Relaxed structures: Fm-3m TaC(100) on C2/m Sc2Si2O7(010)

6 cells of TaC(100) on 2 of Sc2Si2O7(010), with [03-1] along [101]; the film is strained by +1.3% and −1.4% in the plane and +0.2% along its normal. The learned potential PET-MAD placed the film on the substrate, for up to three pairs of terminations. DFT then relaxed up to 6 Å on each side of the interface, with the rest of the substrate held and the rest of the film rigid, and the same atoms of each slab alone.

The interface (36 C, 70 O, 20 Sc, 20 Si and 36 Ta atoms), relaxed in r2SCAN+rVV10:
182
Lattice="3.2479 6.3531 0 -6.1141 6.3531 0 0 0 48" pbc="T T F"
O 0.714 1.758 7.374
O -2.15 4.596 7.371
O -0.719 8.111 7.374
O -3.583 10.949 7.371
Sc -0.717 3.176 7.455
Sc -2.15 9.529 7.455
O -3.774 6.353 8.562
O 0.907 6.353 8.562
Si -2.99 4.953 8.7
Si 1.691 4.953 8.7
Si -4.556 7.753 8.7
Si 0.125 7.753 8.7
O -1.839 2.424 8.901
O 0.405 3.931 8.902
O -3.272 8.777 8.901
O -1.029 10.284 8.902
O 0.653 1.441 10.074
O -2.086 4.913 10.074
O -0.78 7.794 10.074
O -3.519 11.266 10.074
Sc -0.717 3.177 10.481
Sc -2.15 9.531 10.481
Sc 0 0.001 11.411
Sc -1.433 6.354 11.411
O -1.366 1.674 11.726
O -0.069 4.68 11.728
O -2.799 8.027 11.726
O -1.502 11.034 11.728
O -3.057 3.177 13.054
O 1.624 3.177 13.054
Si -3.807 4.601 13.054
Si 0.874 4.601 13.054
O -2.588 5.679 13.054
O 2.093 5.679 13.054
O -4.959 7.027 13.054
O -0.278 7.027 13.054
Si -3.74 8.105 13.054
Si 0.941 8.105 13.054
O -1.378 1.675 14.395
O -0.055 4.678 14.395
O -2.812 8.028 14.395
O -1.488 11.031 14.395
Sc 0 0 14.674
Sc -1.433 6.353 14.674
Sc -0.717 3.177 15.682
Sc -2.15 9.53 15.682
O 0.662 1.502 15.962
O -2.095 4.851 15.962
O -0.771 7.855 15.962
O -3.528 11.204 15.962
O -1.872 2.503 17.302
O 0.439 3.85 17.302
Si -3.024 4.929 17.302
Si 1.657 4.929 17.302
O -3.774 6.353 17.302
O 0.907 6.353 17.302
Si -4.523 7.778 17.302
Si 0.158 7.778 17.302
O -3.305 8.856 17.302
O -0.994 10.203 17.302
O 0.662 1.502 18.643
O -2.095 4.851 18.643
O -0.771 7.855 18.643
O -3.528 11.204 18.643
Sc -0.717 3.177 18.922
Sc -2.15 9.53 18.922
Sc 0 0 19.931
Sc -1.433 6.353 19.931
O -1.378 1.675 20.21
O -0.055 4.678 20.21
O -2.812 8.028 20.21
O -1.488 11.031 20.21
O -3.057 3.177 21.55
O 1.624 3.177 21.55
Si -3.807 4.601 21.55
Si 0.874 4.601 21.55
O -2.588 5.679 21.55
O 2.093 5.679 21.55
O -4.959 7.027 21.55
O -0.278 7.027 21.55
Si -3.74 8.105 21.55
Si 0.941 8.105 21.55
O -1.377 1.642 22.88
O -0.081 4.665 22.87
O -2.785 8.041 22.87
O -1.489 11.064 22.88
Sc 0 0 23.187
Sc -1.433 6.353 23.198
Sc -0.808 3.148 24.124
Sc -2.059 9.559 24.124
O -2.048 4.788 24.496
O -0.818 7.918 24.495
O 0.673 1.328 24.579
O -3.539 11.377 24.579
O 0.42 3.778 25.55
O -3.286 8.928 25.55
Si 1.479 4.989 25.775
Si -4.346 7.718 25.775
O -1.91 2.34 25.856
Si -2.836 4.922 25.937
O 0.542 6.281 25.892
O -3.409 6.427 25.893
Si -0.03 7.785 25.937
O -0.956 10.368 25.856
Sc -0.504 3.022 27.187
O -1.81 4.687 27.195
O 2.118 4.688 27.241
O -4.984 8.017 27.242
O -1.057 8.018 27.195
Sc -2.362 9.684 27.187
C 0 0 29.42
C -3.058 3.176 29.389
C 0.03 3.198 29.358
Ta -1.519 4.812 29.443
Ta 1.704 4.819 29.405
C 0.148 6.336 29.361
C -3.015 6.37 29.36
Ta -4.571 7.887 29.405
Ta -1.348 7.894 29.444
C -2.897 9.508 29.358
Ta -4.536 4.806 29.607
Ta 1.669 7.9 29.607
Ta 0.071 3.195 31.597
C -1.472 4.764 31.616
C 1.658 4.764 31.6
C -4.524 7.942 31.6
C -1.394 7.942 31.616
Ta -2.939 9.511 31.597
Ta 0 0 31.688
Ta -3.056 3.177 31.678
C -4.582 4.769 31.651
Ta 0.105 6.315 31.659
Ta -2.973 6.39 31.659
C 1.714 7.936 31.651
Ta -1.529 1.594 33.831
Ta -1.469 4.757 33.828
Ta 1.663 4.76 33.823
Ta -4.529 7.947 33.823
Ta -1.398 7.949 33.828
Ta -1.337 11.113 33.831
C 0 0 33.896
C -3.058 3.176 33.895
C 0.064 3.179 33.88
C 0.126 6.348 33.887
C -2.992 6.358 33.887
C -2.931 9.527 33.88
Ta -0.001 0 36.101
C -1.529 1.588 36.101
Ta -3.058 3.176 36.101
Ta 0.063 3.176 36.101
C -4.586 4.765 36.101
C -1.465 4.764 36.101
C 1.655 4.764 36.101
Ta -2.994 6.353 36.101
Ta 0.127 6.353 36.101
C -4.522 7.941 36.101
C -1.402 7.941 36.101
Ta -2.93 9.529 36.101
Ta -1.528 1.588 38.273
Ta -4.585 4.764 38.273
Ta -1.464 4.764 38.273
Ta 1.656 4.764 38.273
Ta -4.521 7.941 38.273
Ta -1.401 7.941 38.273
C 0.001 0 38.352
C -3.056 3.177 38.352
C 0.065 3.177 38.352
C -2.992 6.354 38.352
C 0.128 6.354 38.352
C -2.929 9.53 38.352
Ta -3.052 3.18 40.41
Ta 0.068 3.18 40.41
Ta -6.109 6.357 40.41
Ta -2.988 6.356 40.41
Ta 0.132 6.356 40.41
Ta -2.925 9.533 40.41
C -1.524 1.59 40.633
C -4.581 4.767 40.633
C -1.46 4.767 40.633
C 1.66 4.767 40.633
C -4.517 7.943 40.633
C -1.397 7.943 40.633

The strained slab of Fm-3m TaC(100) alone (36 C and 36 Ta atoms), relaxed in r2SCAN+rVV10:
72
Lattice="3.2479 6.3531 0 -6.1141 6.3531 0 0 0 25.6" pbc="T T F"
C 0.059 3.169 7.155
C -2.998 6.346 7.155
C 0.123 6.346 7.155
C 3.244 6.346 7.155
C -2.934 9.522 7.155
C 0.187 9.522 7.155
Ta -1.469 4.758 7.353
Ta 1.652 4.758 7.353
Ta -4.526 7.934 7.353
Ta -1.406 7.934 7.353
Ta 1.715 7.934 7.353
Ta -1.342 11.111 7.353
C -1.469 4.758 9.426
C 1.652 4.757 9.426
C -4.526 7.934 9.426
C -1.406 7.934 9.426
C 1.715 7.934 9.426
C -1.342 11.111 9.426
Ta 0.059 3.169 9.482
Ta -2.998 6.346 9.482
Ta 0.123 6.346 9.482
Ta 3.244 6.346 9.482
Ta -2.934 9.522 9.482
Ta 0.187 9.522 9.482
Ta -1.468 4.763 11.639
Ta 1.653 4.763 11.639
Ta -4.525 7.939 11.639
Ta -1.404 7.939 11.639
Ta 1.716 7.939 11.639
Ta -1.341 11.116 11.639
C 0.06 3.174 11.698
C -2.997 6.351 11.698
C 0.124 6.351 11.698
C 3.245 6.351 11.698
C -2.933 9.527 11.698
C 0.188 9.527 11.698
Ta 0.06 3.17 13.91
C -1.469 4.758 13.91
C 1.652 4.758 13.91
Ta -2.997 6.346 13.91
Ta 0.123 6.346 13.91
Ta 3.244 6.346 13.91
C -4.526 7.935 13.91
C -1.405 7.935 13.91
C 1.716 7.935 13.91
Ta -2.934 9.523 13.91
Ta 0.187 9.523 13.91
C -1.342 11.111 13.91
Ta -1.468 4.758 16.082
Ta 1.653 4.758 16.082
Ta -4.525 7.935 16.082
Ta -1.404 7.934 16.082
Ta 1.716 7.934 16.082
Ta -1.341 11.111 16.082
C 0.061 3.171 16.161
C -2.996 6.347 16.161
C 0.125 6.347 16.161
C 3.246 6.347 16.161
C -2.932 9.524 16.161
C 0.189 9.524 16.161
Ta 0.065 3.174 18.219
Ta -2.992 6.35 18.219
Ta 0.129 6.35 18.219
Ta -2.928 9.527 18.219
Ta 0.192 9.527 18.219
Ta -2.865 12.703 18.219
C -1.464 4.76 18.442
C 1.657 4.76 18.442
C -4.521 7.937 18.442
C -1.4 7.937 18.442
C 1.72 7.937 18.442
C -1.336 11.113 18.442
